Relaxed structures from a DFT study of the reaction Ga* + SiCl4(g) → [1 Si in Ga's place, with 1 Cl adsorbed]* + GaCl3(g) at a top Ga atom (originally bonded to 3 O) on bare β-Ga2O3(010)

They can include metastable forms and reference structures, such as a clean host or a free molecule. Learned potentials proposed many of the starting structures, and made any amorphous part.

A slab (ClGa47O72Si), relaxed in r2SCAN+rVV10 with the first 40 atoms held:
121
Lattice="11.595 0 0 -2.9132 11.8541 0 0 0 27.5" pbc="T T F"
O 1.456 0.069 6.014
O 7.253 0.069 6.014
O 1.499 3.641 6.036
O 7.296 3.641 6.036
O 4.134 3.983 6
O 9.931 3.983 6
O -1.263 7.878 6
O 4.535 7.878 6
O 1.372 8.219 6.035
O 7.17 8.219 6.035
O 1.416 11.791 6.014
O 7.213 11.791 6.014
Ga 1.415 1.8 6.404
Ga 7.213 1.8 6.404
Ga -0.049 4.481 6.366
Ga 5.748 4.481 6.366
Ga 2.92 7.38 6.366
Ga 8.718 7.38 6.366
Ga 1.456 10.06 6.404
Ga 7.253 10.06 6.404
Ga 4.34 0.983 7.488
Ga 10.137 0.983 7.488
Ga 3.006 4.064 7.471
Ga 8.803 4.064 7.471
Ga -0.135 7.796 7.471
Ga 5.663 7.796 7.471
Ga -1.469 10.877 7.488
Ga 4.329 10.877 7.488
O 0.099 5.854 7.574
O 5.896 5.854 7.574
O 2.772 6.006 7.574
O 8.57 6.006 7.574
O 0.068 2.008 7.723
O 5.866 2.008 7.723
O 2.818 2.07 7.684
O 8.616 2.07 7.684
O 0.053 9.79 7.684
O 5.85 9.79 7.684
O 2.803 9.852 7.722
O 8.6 9.852 7.722
O 9.958 4.094 9.039
O -1.338 7.78 9.036
O 4.293 0.032 9.125
O 1.563 3.887 9.106
O 4.18 4.104 9.066
O 4.474 7.8 9.071
O 1.274 7.97 9.089
O 7.111 7.965 9.126
O -1.429 11.843 9.104
O 4.378 11.813 9.141
O 7.184 11.848 9.066
Ga 1.348 1.893 9.245
O 7.281 3.862 9.185
Ga 0.003 4.904 9.175
Ga 5.781 4.974 9.221
Ga 8.659 6.921 9.195
Ga 2.842 6.963 9.185
Ga 1.509 9.966 9.225
Ga 7.337 9.952 9.211
Ga 7.112 1.867 9.302
Ga 10.105 1.047 10.54
Ga 2.964 4.04 10.531
Ga 8.78 3.998 10.512
Ga -0.17 7.81 10.525
Ga 5.679 7.894 10.54
O 2.77 2.068 10.635
O 8.584 2.083 10.589
O 0.064 9.79 10.644
O 5.924 9.776 10.605
Ga 4.27 0.97 10.711
O 0.116 1.901 10.706
O -0.026 5.898 10.681
O 8.502 5.899 10.699
O 2.85 5.985 10.719
O 2.665 9.932 10.708
O 8.563 9.964 10.68
Ga 4.305 10.772 10.651
Ga -1.437 10.877 10.658
O 5.768 6.02 10.751
O 5.997 1.632 10.895
O 4.204 3.954 12.019
O -1.493 7.852 11.986
O 1.233 7.926 12.038
O 9.899 0.042 12.117
O 1.424 3.902 12.064
O 9.944 3.945 12.078
O 7.127 3.839 12.186
O 4.317 8.161 12.24
Ga 7.547 10.045 12.246
O -1.454 11.848 12.243
Ga -0.099 4.954 12.297
Ga 5.674 4.991 12.308
Ga 2.785 6.949 12.321
Ga 8.596 6.877 12.294
O 7.102 8.085 12.281
Ga 1.399 9.92 12.288
O 1.227 11.831 12.287
Ga 1.194 1.924 12.354
O 4.43 11.054 12.471
Ga 6.754 1.992 12.595
Ga 2.86 4.134 13.336
Ga -0.196 7.713 13.346
Si 4.124 9.665 13.256
Ga 9.965 1.359 13.381
Ga 8.597 4.116 13.371
O 2.675 2.335 13.639
Ga 5.811 7.652 13.62
O -0.088 9.517 13.61
O -0.052 1.978 13.742
O 8.416 2.239 13.705
O 2.607 9.584 13.693
Ga -1.467 10.722 13.739
Ga 4.014 1.087 13.784
O 8.526 5.847 13.778
O 2.834 5.865 13.751
O 5.694 5.925 13.835
O -0.114 5.993 13.774
O 8.459 10.095 13.824
O 5.634 1.787 13.975
O 5.316 9.256 14.289
Cl -0.205 11.832 15.365

A slab (ClGa47O72Si), relaxed in r2SCAN+rVV10 with the first 40 atoms held:
121
Lattice="11.595 0 0 -2.9132 11.8541 0 0 0 27.5" pbc="T T F"
O 1.456 0.069 6.014
O 7.253 0.069 6.014
O 1.499 3.641 6.036
O 7.296 3.641 6.036
O 4.134 3.983 6
O 9.931 3.983 6
O -1.263 7.878 6
O 4.535 7.878 6
O 1.372 8.219 6.035
O 7.17 8.219 6.035
O 1.416 11.791 6.014
O 7.213 11.791 6.014
Ga 1.415 1.8 6.404
Ga 7.213 1.8 6.404
Ga -0.049 4.481 6.366
Ga 5.748 4.481 6.366
Ga 2.92 7.38 6.366
Ga 8.718 7.38 6.366
Ga 1.456 10.06 6.404
Ga 7.253 10.06 6.404
Ga 4.34 0.983 7.488
Ga 10.137 0.983 7.488
Ga 3.006 4.064 7.471
Ga 8.803 4.064 7.471
Ga -0.135 7.796 7.471
Ga 5.663 7.796 7.471
Ga -1.469 10.877 7.488
Ga 4.329 10.877 7.488
O 0.099 5.854 7.574
O 5.896 5.854 7.574
O 2.772 6.006 7.574
O 8.57 6.006 7.574
O 0.068 2.008 7.723
O 5.866 2.008 7.723
O 2.818 2.07 7.684
O 8.616 2.07 7.684
O 0.053 9.79 7.684
O 5.85 9.79 7.684
O 2.803 9.852 7.722
O 8.6 9.852 7.722
O 4.473 7.789 9.038
O 1.493 0.006 9.084
O 4.291 0.008 9.091
O 10.089 0.02 9.095
O 1.55 3.873 9.133
O 7.356 3.868 9.129
O 4.184 4.06 9.055
O 9.976 4.083 9.066
O -1.321 7.795 9.051
O 1.31 7.985 9.131
O 7.102 7.984 9.114
O 4.383 11.832 9.128
Ga 1.327 1.907 9.249
Ga 0.004 4.931 9.202
Ga 5.802 4.908 9.187
Ga 2.858 6.937 9.191
Ga 8.656 6.947 9.19
Ga 1.541 9.956 9.244
Ga 7.332 9.966 9.231
Ga 7.128 1.887 9.252
Ga 3.001 4.005 10.546
Ga 5.663 7.824 10.516
Ga -0.149 7.862 10.545
Ga 4.321 0.99 10.619
Ga 10.113 1.033 10.61
Ga 8.782 4.05 10.552
O 0.095 9.805 10.648
Ga -1.449 10.853 10.595
O 0.145 1.856 10.745
O 2.778 2.045 10.672
O 8.552 2.058 10.689
O 2.796 5.904 10.685
O 5.842 5.922 10.689
O 0.034 5.959 10.709
O 8.634 5.966 10.716
O 5.906 9.806 10.651
O 2.72 10.022 10.74
O 8.527 9.998 10.716
Ga 4.353 10.829 10.668
O 5.957 1.815 10.761
O 4.382 7.867 11.974
O 1.477 3.847 12.126
O 4.243 3.944 12.074
O 7.298 3.906 12.099
O 10.05 3.963 12.053
O -1.387 7.978 12.097
O 1.398 8.029 12.144
O 7.141 8.021 12.12
O 9.993 0.075 12.213
O -1.359 11.772 12.224
O 4.245 0.06 12.257
Ga 7.118 1.921 12.344
Ga -0.019 4.968 12.303
Ga 5.767 4.979 12.313
Ga 2.871 6.872 12.283
Ga 8.67 6.948 12.322
Ga 7.339 10 12.28
Ga 1.268 1.856 12.36
Ga 1.648 9.989 12.361
O 4.432 11.728 12.355
Ga 5.668 7.772 13.323
Ga 4.349 1.474 13.425
Ga 2.887 4.127 13.389
Ga 8.718 4.171 13.374
Ga -0.018 7.743 13.393
Ga -1.493 10.368 13.405
Ga 10.108 1.377 13.502
O 5.667 9.64 13.558
O 8.607 2.338 13.717
O 2.967 9.964 13.682
Si 4.386 10.678 13.654
O 0.132 1.903 13.823
O 5.938 2.057 13.758
O 2.791 2.289 13.762
O 2.847 5.858 13.776
O 8.666 5.893 13.788
O -0.004 6.014 13.778
O 5.77 6.054 13.77
O 0.1 9.592 13.77
O 8.463 9.912 13.761
Cl 4.812 11.725 15.362

A slab (ClGa47O72Si), relaxed in r2SCAN+rVV10 with the first 40 atoms held:
121
Lattice="11.595 0 0 -2.9132 11.8541 0 0 0 27.5" pbc="T T F"
O 1.456 0.069 6.014
O 7.253 0.069 6.014
O 1.499 3.641 6.036
O 7.296 3.641 6.036
O 4.134 3.983 6
O 9.931 3.983 6
O -1.263 7.878 6
O 4.535 7.878 6
O 1.372 8.219 6.035
O 7.17 8.219 6.035
O 1.416 11.791 6.014
O 7.213 11.791 6.014
Ga 1.415 1.8 6.404
Ga 7.213 1.8 6.404
Ga -0.049 4.481 6.366
Ga 5.748 4.481 6.366
Ga 2.92 7.38 6.366
Ga 8.718 7.38 6.366
Ga 1.456 10.06 6.404
Ga 7.253 10.06 6.404
Ga 4.34 0.983 7.488
Ga 10.137 0.983 7.488
Ga 3.006 4.064 7.471
Ga 8.803 4.064 7.471
Ga -0.135 7.796 7.471
Ga 5.663 7.796 7.471
Ga -1.469 10.877 7.488
Ga 4.329 10.877 7.488
O 0.099 5.854 7.574
O 5.896 5.854 7.574
O 2.772 6.006 7.574
O 8.57 6.006 7.574
O 0.068 2.008 7.723
O 5.866 2.008 7.723
O 2.818 2.07 7.684
O 8.616 2.07 7.684
O 0.053 9.79 7.684
O 5.85 9.79 7.684
O 2.803 9.852 7.722
O 8.6 9.852 7.722
O 4.211 4.086 9.026
O -1.31 7.765 9.048
O 1.481 0.009 9.092
O 7.385 3.893 9.092
O 10 4.12 9.05
O 4.475 7.772 9.106
O 7.085 7.969 9.133
O 4.381 11.824 9.119
O 7.162 11.836 9.079
O 1.4 11.852 9.093
Ga 7.126 1.894 9.207
O 1.55 3.896 9.16
Ga 5.835 4.921 9.17
Ga 0.022 4.967 9.224
Ga 2.865 6.9 9.229
Ga 8.647 6.956 9.185
O 1.322 7.97 9.166
Ga 7.333 9.931 9.209
Ga 1.314 1.914 9.274
Ga 1.556 9.947 9.268
Ga 3.066 3.966 10.513
Ga 8.828 4.091 10.525
Ga -0.171 7.86 10.546
Ga 10.046 0.964 10.615
Ga 4.304 1.051 10.583
O 2.779 2.081 10.551
O 8.566 2.089 10.596
Ga 5.637 7.798 10.638
O 8.603 9.915 10.646
Ga 4.375 10.774 10.633
Ga -1.41 10.874 10.613
O 0.043 1.858 10.727
O 5.916 1.939 10.698
O 5.807 5.894 10.696
O 8.613 5.995 10.721
O 5.922 9.744 10.686
O 0.104 9.793 10.657
O 2.842 5.869 10.757
O 0.104 5.961 10.762
O 2.745 9.976 10.764
O 7.295 3.889 12.024
O 10.059 4.022 12.024
O 7.314 0.044 12.098
Ga 7.248 1.977 12.117
O 4.206 3.754 12.088
O -1.369 7.961 12.097
O 7.048 11.783 12.132
O 4.17 0.098 12.19
Ga 5.709 4.848 12.229
O 4.495 7.819 12.216
Ga 7.475 9.931 12.165
O -1.429 11.848 12.235
O 7.109 8.001 12.272
O 1.505 8.096 12.294
Ga 0 4.985 12.387
Ga 2.922 6.861 12.376
Ga 8.686 6.93 12.357
Ga 1.722 10.039 12.417
Ga 0.713 1.788 12.491
O 1.321 3.622 12.451
Ga 8.728 4.125 13.355
Ga -0.005 7.811 13.415
Ga 4.331 1.354 13.512
Ga 2.891 3.994 13.486
Ga -1.516 10.481 13.473
O 8.54 2.312 13.555
Ga 5.744 7.447 13.62
O 8.452 9.91 13.736
Si 4 11.622 13.703
Ga 9.674 0.825 13.803
O 2.834 5.742 13.771
O 5.79 5.677 13.781
O 8.668 5.844 13.792
O -0.005 6.084 13.817
O 0.074 9.673 13.774
O 2.978 10.395 13.756
O 6.1 1.264 13.863
O -0.259 1.505 13.987
O 3.063 2.327 14.224
O 5.394 11.638 14.499
Cl 5.715 8.657 15.338

A slab (ClGa47O72Si), relaxed in r2SCAN+rVV10 with the first 40 atoms held:
121
Lattice="11.595 0 0 -2.9132 11.8541 0 0 0 27.5" pbc="T T F"
O 1.456 0.069 6.014
O 7.253 0.069 6.014
O 1.499 3.641 6.036
O 7.296 3.641 6.036
O 4.134 3.983 6
O 9.931 3.983 6
O -1.263 7.878 6
O 4.535 7.878 6
O 1.372 8.219 6.035
O 7.17 8.219 6.035
O 1.416 11.791 6.014
O 7.213 11.791 6.014
Ga 1.415 1.8 6.404
Ga 7.213 1.8 6.404
Ga -0.049 4.481 6.366
Ga 5.748 4.481 6.366
Ga 2.92 7.38 6.366
Ga 8.718 7.38 6.366
Ga 1.456 10.06 6.404
Ga 7.253 10.06 6.404
Ga 4.34 0.983 7.488
Ga 10.137 0.983 7.488
Ga 3.006 4.064 7.471
Ga 8.803 4.064 7.471
Ga -0.135 7.796 7.471
Ga 5.663 7.796 7.471
Ga -1.469 10.877 7.488
Ga 4.329 10.877 7.488
O 0.099 5.854 7.574
O 5.896 5.854 7.574
O 2.772 6.006 7.574
O 8.57 6.006 7.574
O 0.068 2.008 7.723
O 5.866 2.008 7.723
O 2.818 2.07 7.684
O 8.616 2.07 7.684
O 0.053 9.79 7.684
O 5.85 9.79 7.684
O 2.803 9.852 7.722
O 8.6 9.852 7.722
O 10.002 4.049 9.041
O 4.221 4.054 9.028
O -1.324 7.793 9.032
O 4.472 7.795 9.019
O 4.304 0.041 9.131
O 7.366 3.844 9.149
O 1.581 3.858 9.097
O 1.312 8.002 9.105
O 7.118 7.992 9.119
O -1.425 11.836 9.117
O 4.378 11.836 9.124
O 10.095 0.06 9.155
Ga 1.338 1.876 9.189
Ga 7.125 1.871 9.228
Ga 0.03 4.905 9.173
Ga 5.827 4.92 9.187
Ga 8.662 6.947 9.195
Ga 2.852 6.964 9.174
Ga 1.529 9.984 9.26
Ga 7.335 9.992 9.261
Ga 3.035 4.044 10.493
Ga 8.831 4.028 10.518
Ga -0.134 7.865 10.516
Ga 5.659 7.86 10.49
O 2.814 2.049 10.625
O 0.044 5.952 10.644
O 0.094 9.801 10.62
O 5.891 9.793 10.597
Ga 4.334 0.929 10.742
Ga 10.147 1.013 10.737
O 0.151 1.899 10.72
O 8.557 2.035 10.728
O 2.826 5.919 10.652
O 8.619 5.915 10.696
O 5.867 5.951 10.676
Ga 4.364 10.807 10.654
Ga -1.422 10.851 10.689
O 5.948 1.807 10.77
O 8.53 10.042 10.755
O 2.712 10.061 10.773
O 1.451 3.89 12.021
O 10.052 3.949 12.042
O 4.238 3.964 12.025
O -1.363 7.871 12.014
O 4.421 7.856 11.97
Ga 1.499 1.891 12.062
O 7.226 3.885 12.142
O 1.435 7.989 12.078
Ga 7.111 1.96 12.221
Ga -0.032 5.01 12.242
O 7.244 8.038 12.16
O 1.53 0.01 12.255
Ga 5.73 5.021 12.294
Ga 2.897 6.867 12.266
Ga 8.71 6.891 12.312
O 4.519 11.752 12.346
O 4.253 0.029 12.359
O 10.177 0.09 12.403
Ga 1.668 9.949 12.432
Ga 7.635 9.945 12.44
Ga 2.874 4.119 13.321
Ga 8.719 4.146 13.343
Ga -0.025 7.741 13.338
Ga 5.731 7.769 13.301
O 5.763 9.607 13.531
O 2.533 2.33 13.626
O 8.49 2.332 13.688
O 2.88 5.836 13.749
O 0.01 6.005 13.738
O 0.18 9.523 13.651
O 3.058 9.969 13.722
Si 4.481 10.649 13.695
Ga 9.153 0.672 13.772
O 8.678 5.85 13.791
O 5.801 6.057 13.766
O 8.738 9.954 13.877
Ga -1.249 10.736 13.888
Ga 3.68 0.882 13.955
Cl 5.619 1.976 14.307
O 5.094 11.644 14.834
O -0.325 11.814 15.004
